Relaxed structures: Im-3m Na(110) on P6/mmm YB2(10-11)

8 cells of Na(110) on 6 of YB2(10-11), with [1-1-2] along [1-210]; the film is strained by −0.6% and −3.5% in the plane and +1.8% along its normal. The learned potential PET-MAD placed the film on the substrate, for up to three pairs of terminations. DFT then relaxed up to 6 Å on each side of the interface, with the rest of the substrate held and the rest of the film rigid, and the same atoms of each slab alone.

The interface (B72Na32Y36), relaxed in r2SCAN+rVV10:
140
Lattice="-9.8873 0 0 -3.2958 -9.6013 0 0 0 38.4" pbc="T T F"
Y -11.535 -8.563 7.544
Y -8.239 -8.563 7.544
Y -4.943 -8.563 7.544
Y -9.887 -3.763 7.544
Y -6.591 -3.763 7.544
Y -3.295 -3.763 7.544
B -9.885 -6.433 7.585
B -6.589 -6.433 7.585
B -3.293 -6.433 7.585
B -8.237 -1.632 7.585
B -4.941 -1.632 7.585
B -1.645 -1.632 7.585
B -11.534 -5.883 8.05
B -8.238 -5.883 8.05
B -4.942 -5.883 8.05
B -9.886 -1.083 8.05
B -6.59 -1.083 8.05
B -3.295 -1.083 8.05
B -9.887 -9.447 9.592
B -6.591 -9.447 9.592
B -3.296 -9.447 9.592
B -8.239 -4.646 9.592
B -4.944 -4.646 9.592
B -1.648 -4.646 9.592
Y -9.888 -6.806 10.03
Y -6.592 -6.806 10.03
Y -3.296 -6.806 10.03
Y -8.24 -2.006 10.03
Y -4.944 -2.006 10.03
Y -1.648 -2.006 10.03
B -11.536 -8.908 10.317
B -8.241 -8.908 10.317
B -4.945 -8.908 10.317
B -9.888 -4.107 10.317
B -6.593 -4.107 10.317
B -3.297 -4.107 10.317
B -11.534 -7.781 11.898
B -8.238 -7.781 11.898
B -4.942 -7.781 11.898
B -9.886 -2.981 11.898
B -6.59 -2.981 11.898
B -3.295 -2.981 11.898
Y -11.535 -5.091 12.27
Y -8.239 -5.091 12.27
Y -4.944 -5.091 12.27
Y -9.887 -0.29 12.27
Y -6.592 -0.29 12.27
Y -3.296 -0.29 12.27
B -9.887 -7.208 12.653
B -6.592 -7.208 12.653
B -3.296 -7.208 12.653
B -8.239 -2.408 12.653
B -4.944 -2.408 12.653
B -1.648 -2.408 12.653
B -9.887 -6.077 14.183
B -6.592 -6.077 14.183
B -3.296 -6.077 14.183
B -8.239 -1.276 14.183
B -4.944 -1.276 14.183
B -1.648 -1.276 14.183
Y -11.535 -8.195 14.565
Y -8.239 -8.195 14.565
Y -4.944 -8.195 14.565
Y -9.887 -3.394 14.565
Y -6.592 -3.394 14.565
Y -3.296 -3.394 14.565
B -11.533 -5.518 14.941
B -8.238 -5.518 14.941
B -4.942 -5.517 14.938
B -9.888 -0.718 14.942
B -6.59 -0.718 14.938
B -3.29 -0.718 14.941
B -9.882 -9.198 16.483
B -6.584 -9.196 16.493
B -3.294 -9.195 16.494
B -8.238 -4.395 16.494
B -4.94 -4.394 16.488
B -1.644 -4.395 16.495
Y -9.883 -6.485 16.817
Y -6.588 -6.485 16.819
Y -3.293 -6.485 16.813
Y -8.243 -1.686 16.817
Y -4.938 -1.685 16.813
Y -1.645 -1.686 16.832
B -11.542 -8.652 17.231
B -8.228 -8.651 17.231
B -4.939 -8.653 17.239
B -9.888 -3.851 17.239
B -6.596 -3.852 17.233
B -3.295 -3.85 17.238
B -11.531 -7.471 18.711
B -8.229 -7.475 18.715
B -4.933 -7.47 18.719
B -9.884 -2.681 18.728
B -6.594 -2.659 18.716
B -3.299 -2.669 18.728
Y -9.884 -9.58 19.167
Y -8.23 -4.812 19.245
Y -4.955 -4.774 19.204
Y -1.656 -4.811 19.237
B -9.881 -6.938 19.271
B -6.582 -6.934 19.287
B -3.289 -6.936 19.267
B -8.241 -2.139 19.278
B -4.957 -2.12 19.272
B -1.654 -2.14 19.304
Y -9.879 -0.01 19.267
Y -3.287 -0.008 19.253
Na -4.752 -6.94 21.546
Na -8.2 -7.564 21.572
Na -11.416 -7.268 21.598
Na -9.905 -2.794 21.587
Na -3.535 -2.625 21.628
Na -6.729 -1.854 21.688
Na -6.932 -4.85 22.673
Na -1.557 -0.192 22.654
Na -2.533 -4.962 24.313
Na -5.466 -0.031 24.615
Na -12.223 -8.593 24.921
Na -9.177 -6.059 24.999
Na -8.885 -2.515 24.987
Na -5.735 -7.314 25.094
Na -5.54 -3.545 25.236
Na -2.361 -1.581 25.354
Na -7.315 -8.527 27.945
Na -10.611 -7.327 27.945
Na -4.02 -6.127 27.945
Na -7.315 -4.926 27.945
Na -10.611 -3.726 27.945
Na -4.02 -2.526 27.945
Na -7.315 -1.326 27.945
Na -0.724 -0.126 27.945
Na -12.262 -8.526 30.895
Na -5.67 -7.326 30.895
Na -8.966 -6.126 30.895
Na -2.374 -4.926 30.895
Na -5.67 -3.726 30.895
Na -8.966 -2.526 30.895
Na -2.374 -1.325 30.895
Na -5.67 -0.125 30.895

The strained slab of Im-3m Na(110) alone (Na32), relaxed in r2SCAN+rVV10:
32
Lattice="-9.8873 0 0 -3.2958 -9.6013 0 0 0 22.4" pbc="T T F"
Na -7.323 -8.518 6.765
Na -10.615 -7.325 6.775
Na -4.016 -6.122 6.766
Na -7.31 -4.918 6.782
Na -10.614 -3.734 6.783
Na -4.033 -2.524 6.787
Na -7.334 -1.325 6.765
Na -0.742 -0.127 6.78
Na -12.273 -8.513 9.712
Na -5.689 -7.315 9.706
Na -8.99 -6.112 9.711
Na -2.4 -4.908 9.712
Na -5.686 -3.716 9.72
Na -8.965 -2.519 9.711
Na -2.371 -1.321 9.719
Na -5.672 -0.115 9.707
Na -7.318 -8.517 12.685
Na -10.613 -7.317 12.685
Na -4.022 -6.117 12.685
Na -7.318 -4.917 12.685
Na -10.614 -3.716 12.685
Na -4.022 -2.516 12.685
Na -7.318 -1.316 12.685
Na -0.726 -0.116 12.685
Na -12.264 -8.517 15.635
Na -5.673 -7.316 15.635
Na -8.968 -6.116 15.635
Na -2.377 -4.916 15.635
Na -5.673 -3.716 15.635
Na -8.968 -2.516 15.635
Na -2.377 -1.315 15.635
Na -5.673 -0.115 15.635
